Relaxed surfaces of Zn4P2S (P42/nmc)

Miller indices refer to the conventional cell with roughly a = 4.0 Å, c = 16.4 Å. A slab's termination, or an adsorbate's site, needn't be the most stable one. Unless it was free, the lattice is the bulk crystal's, which may come from another functional.

A (103) slab (16 P, 8 S and 32 Zn atoms), relaxed in r2SCAN+rVV10 with the first 28 atoms held:
56
Lattice="3.9526 0 0 0 20.2559 0 0 0 25.4246" pbc="T T F"
Zn 0 6.329 10.175
Zn 1.976 3.061 10.253
Zn 1.976 16.829 10.443
Zn 0 20.097 10.365
S 1.976 0.873 11.11
P 0 4.176 11.058
S 0 11.001 11.11
P 1.976 14.304 11.058
P 1.976 7.697 11.162
P 0 17.825 11.162
Zn 0 15.3 11.777
Zn 1.976 12.032 11.855
Zn 1.976 5.544 12.045
Zn 0 8.812 11.967
Zn 0 4.015 13.379
Zn 1.976 0.747 13.457
Zn 1.976 14.515 13.648
Zn 0 17.783 13.57
P 0 1.862 14.262
S 0 8.687 14.315
P 1.976 11.99 14.262
S 1.976 18.815 14.315
P 1.976 5.383 14.367
P 0 15.511 14.367
Zn 0 12.986 14.981
Zn 1.976 9.718 15.059
Zn 0 6.498 15.172
Zn 1.976 3.23 15.25
Zn 0 8.896 7.237
Zn 1.976 5.464 7.636
P 1.976 10.118 7.595
Zn 1.976 18.929 7.637
Zn 0 1.968 7.721
P 0 6.597 7.77
S 0 13.323 7.798
P 1.976 16.556 7.758
S 1.976 3.19 7.879
P 0 20.02 7.949
Zn 1.976 14.227 8.601
Zn 0 17.122 8.701
Zn 0 11.342 8.79
Zn 1.976 8.353 9.015
Zn 0 1.207 16.41
Zn 1.976 18.473 16.635
Zn 1.976 12.693 16.723
Zn 0 15.588 16.824
S 0 6.37 17.545
P 1.976 9.795 17.475
S 1.976 16.492 17.626
P 1.976 2.963 17.655
Zn 1.976 7.591 17.703
P 0 13.259 17.666
Zn 0 4.095 17.788
Zn 0 10.887 17.787
P 0 19.697 17.829
Zn 1.976 0.663 18.187

A (116) slab (24 P, 12 S and 48 Zn atoms), relaxed in r2SCAN+rVV10:
84
Lattice="5.5898 0 0 0 23.4714 0 0 0 24.0455" pbc="T T F"
P 2.916 5.503 6.878
P 3.03 9.665 6.89
P 2.674 17.239 6.878
P 2.56 21.401 6.89
S 2.666 1.6 7.037
S 2.924 13.335 7.037
Zn 3.862 7.542 7.213
Zn 1.728 19.278 7.213
Zn 3.826 3.448 7.528
Zn 1.764 15.184 7.528
Zn 1.339 8.496 7.737
Zn 1.811 11.512 7.687
Zn 4.251 20.231 7.737
Zn 3.779 23.248 7.687
Zn 1.126 5.544 8.323
Zn 4.464 17.279 8.323
Zn 1.381 1.602 8.986
P 0.066 3.592 8.992
Zn 4.209 13.338 8.986
P 5.524 15.328 8.992
Zn 3.933 5.697 9.112
Zn 4.093 9.615 9.081
S 0.032 11.422 9.114
Zn 1.657 17.433 9.112
Zn 1.497 21.35 9.081
S 5.558 23.158 9.114
P 5.523 7.543 9.18
P 0.067 19.278 9.18
Zn 4.209 3.502 10.877
Zn 1.381 15.238 10.877
P 2.814 1.626 10.958
S 2.805 9.479 11.039
P 2.776 13.362 10.958
S 2.784 21.215 11.039
P 2.783 5.616 11.108
Zn 1.426 7.559 11.126
Zn 1.401 11.384 11.071
P 2.807 17.352 11.108
Zn 4.164 19.295 11.126
Zn 4.189 23.12 11.071
Zn 1.343 3.806 11.185
Zn 4.247 15.542 11.185
Zn 1.452 1.448 12.86
Zn 4.221 9.431 12.919
P 5.578 11.374 12.938
Zn 4.138 13.184 12.86
Zn 1.369 21.166 12.919
P 0.012 23.11 12.938
Zn 4.196 5.606 12.974
S 0.011 7.511 13.007
Zn 1.394 17.342 12.974
S 5.579 19.247 13.007
P 5.571 3.628 13.087
P 0.019 15.364 13.087
Zn 4.176 1.753 13.168
Zn 1.414 13.488 13.168
S 2.827 5.568 14.931
P 2.728 9.448 14.866
Zn 1.138 11.293 14.933
S 2.763 17.304 14.931
P 2.862 21.183 14.866
Zn 4.452 23.029 14.933
Zn 1.298 7.376 14.965
Zn 4.291 19.111 14.965
P 2.729 1.662 15.054
Zn 1.414 3.653 15.06
P 2.861 13.398 15.054
Zn 4.176 15.388 15.06
Zn 3.92 11.447 15.723
Zn 1.669 23.182 15.723
Zn 4.133 8.495 16.308
Zn 1.456 20.23 16.308
Zn 4.606 5.478 16.359
Zn 0.984 17.214 16.359
Zn 4.559 1.806 16.517
Zn 1.031 13.542 16.517
Zn 1.067 9.448 16.833
Zn 4.523 21.184 16.833
S 0.129 3.655 17.008
S 5.461 15.391 17.008
P 0.235 7.325 17.156
P 0.121 11.487 17.167
P 5.355 19.061 17.156
P 5.469 23.223 17.167

A (101) slab (12 P, 6 S and 24 Zn atoms), relaxed in r2SCAN+rVV10 with the first 18 atoms held:
42
Lattice="3.9526 0 0 0 16.8914 0 0 0 25.4685" pbc="T T F"
Zn 0 6.284 10.515
S 1.976 7.521 10.813
S 0 15.966 10.813
Zn 1.976 0.312 11.111
Zn 0 11.289 11.72
Zn 1.976 3.29 11.827
P 0 4.484 12.115
P 1.976 12.93 12.115
Zn 0 14.267 12.436
Zn 1.976 8.296 13.032
P 1.976 1.187 13.354
P 0 9.632 13.354
Zn 0 2.381 13.641
Zn 1.976 11.273 13.749
Zn 0 5.359 14.358
S 1.976 6.596 14.656
S 0 15.042 14.656
Zn 1.976 16.279 14.953
S 0 16.859 6.902
Zn 1.976 0.81 7.698
Zn 0 12.512 8.007
P 1.976 13.788 7.958
Zn 1.976 4.575 8.185
P 0 5.578 8.236
Zn 0 15.296 8.559
P 0 10.611 9.382
P 1.976 2.177 9.544
Zn 0 3.422 9.538
Zn 1.976 9.448 9.669
Zn 1.976 12.541 9.885
Zn 0 10.021 15.583
Zn 0 13.114 15.799
Zn 1.976 2.249 15.931
P 0 3.494 15.925
P 1.976 11.951 16.086
Zn 1.976 7.266 16.909
P 1.976 0.093 17.232
Zn 0 1.096 17.283
P 0 8.775 17.51
Zn 1.976 10.05 17.462
Zn 0 4.861 17.77
S 1.976 5.703 18.566

A (100) slab (12 P, 6 S and 24 Zn atoms), relaxed in r2SCAN+rVV10 with the first 14 atoms held:
42
Lattice="3.9526 0 0 0 16.4224 0 0 0 23.8214" pbc="T T F"
P 1.976 2.647 10.923
Zn 0 3.876 10.923
Zn 0 6.939 10.923
S 1.976 8.211 10.923
Zn 0 12.087 10.923
P 1.976 13.775 10.923
Zn 0 15.15 10.923
S 0 0 12.899
Zn 1.976 1.273 12.899
Zn 1.976 4.335 12.899
P 0 5.564 12.899
Zn 1.976 9.484 12.899
P 0 10.859 12.899
Zn 1.976 12.546 12.899
P 1.976 2.559 6.823
P 1.976 13.629 6.779
S 1.976 8.323 6.928
Zn 0 12.229 7.024
Zn 0 3.551 7.065
Zn 0 14.879 7.432
Zn 0 7.312 7.501
Zn 1.976 4.327 8.649
Zn 1.976 1.411 8.876
Zn 1.976 9.448 8.941
P 0 10.863 8.882
Zn 1.976 12.545 8.948
S 0 0.041 9.002
P 0 5.52 8.95
S 1.976 8.17 14.819
P 1.976 2.691 14.871
Zn 0 6.801 14.946
Zn 0 12.089 14.873
P 1.976 13.771 14.939
Zn 0 15.186 14.881
Zn 0 3.884 15.173
Zn 1.976 0.899 16.321
Zn 1.976 9.755 16.389
Zn 1.976 4.66 16.757
Zn 1.976 12.404 16.798
S 0 16.311 16.893
P 0 5.653 16.999
P 0 11.004 17.042
